Relaxed structures: P-6m2 TaN(10-10) on Fm-3m Co2MnGe(100)

2 cells of TaN(10-10) on 1 of Co2MnGe(100), with [1-21-3] along [011]; the film is strained by −1.6% and −3.3% in the plane and +1.2% along its normal. The learned potential PET-MAD placed the film on the substrate, for up to three pairs of terminations. DFT then relaxed up to 6 Å on each side of the interface, with the rest of the substrate held and the rest of the film rigid, and the same atoms of each slab alone.

The interface (10 Co, 5 Ge, 5 Mn, 10 N and 10 Ta atoms), relaxed in r2SCAN+rVV10:
40
Lattice="4.0087 0 0 0 4.0087 0 0 0 40.32" pbc="T T F"
Ge 0 0 7.369
Mn 2.004 2.004 7.369
Co 2.004 0 8.786
Co 0 2.004 8.786
Mn 0 0 10.204
Ge 2.004 2.004 10.204
Co 2.004 0 11.621
Co 0 2.004 11.621
Ge 0 0 13.038
Mn 2.004 2.004 13.038
Co 2.004 0 14.456
Co 0 2.004 14.456
Mn 0.001 0 15.899
Ge 2.006 2.004 15.887
Co 0.005 2.004 17.349
Co 2.007 4.008 17.349
Mn 2.01 2.004 18.747
Ge 0.005 4.008 18.744
Co 0.007 2.003 20.103
Co 2.011 4.008 20.103
N 0.021 2.003 21.954
N 2.025 4.007 21.954
Ta 2.026 2.003 22.601
Ta 0.022 4.007 22.611
N 1.023 1 24.335
N 3.029 3.006 24.335
Ta 3.029 1.001 25.198
Ta 1.024 3.005 25.198
N 0.023 2.003 26.908
N 2.027 4.007 26.908
Ta 2.026 2.003 27.773
Ta 0.021 4.007 27.773
N 1.02 1.002 29.467
N 3.025 3.007 29.467
Ta 3.026 1.003 30.332
Ta 1.022 3.007 30.332
N 2.022 0.002 32.02
N 0.017 2.006 32.02
Ta 0.019 0.005 32.905
Ta 2.024 2.009 32.905

The strained slab of P-6m2 TaN(10-10) alone (10 N and 10 Ta atoms), relaxed in r2SCAN+rVV10:
20
Lattice="4.0087 0 0 0 4.0087 0 0 0 24" pbc="T T F"
N 0.024 2.001 6.52
N 2.028 4.006 6.52
Ta 2.029 2.002 7.148
Ta 0.024 4.006 7.148
N 1.026 0.999 8.909
N 3.03 3.003 8.909
Ta 3.03 0.999 9.767
Ta 1.026 3.003 9.767
N 0.023 2.002 11.482
N 2.028 4.006 11.482
Ta 2.026 2.002 12.347
Ta 0.022 4.006 12.347
N 1.021 1.001 14.041
N 3.026 3.006 14.041
Ta 3.027 1.002 14.906
Ta 1.022 3.007 14.906
N 2.022 0.001 16.594
N 0.018 2.005 16.594
Ta 0.02 0.004 17.479
Ta 2.024 2.008 17.479

The interface (10 Co, 5 Ge, 5 Mn, 10 N and 10 Ta atoms), relaxed in r2SCAN+rVV10:
40
Lattice="4.0087 0 0 0 4.0087 0 0 0 40.32" pbc="T T F"
Co 2.004 0 7.328
Co 0 2.004 7.328
Mn 0 0 8.745
Ge 2.004 2.004 8.745
Co 2.004 0 10.163
Co 0 2.004 10.163
Ge 0 0 11.58
Mn 2.004 2.004 11.58
Co 2.004 0 12.997
Co 0 2.004 12.997
Mn 0 0 14.415
Ge 2.004 2.004 14.415
Co 2.005 0 15.844
Co 0 2.005 15.844
Mn 2.005 2.005 17.242
Ge 0.001 0.001 17.255
Co 2.005 0.001 18.728
Co 0.001 2.005 18.728
Ge 2.005 2.005 20.017
Mn 0.001 0.002 20.159
N 0.002 0.002 22.138
N 2.006 2.006 22.072
Ta 2.007 0.002 22.825
Ta 0.002 2.006 22.825
N 3.008 1.005 24.524
N 1.005 3.007 24.524
Ta 1.004 1.004 25.395
Ta 3.009 3.009 25.395
N 0.003 0.002 27.099
N 2.007 2.006 27.099
Ta 2.006 0.002 27.963
Ta 0.001 2.006 27.963
N 3.005 1.006 29.658
N 1.001 3.01 29.658
Ta 1.002 1.007 30.523
Ta 3.006 3.011 30.523
N 4.006 0.005 32.211
N 2.002 2.01 32.211
Ta 2.004 0.008 33.095
Ta 0 2.012 33.095
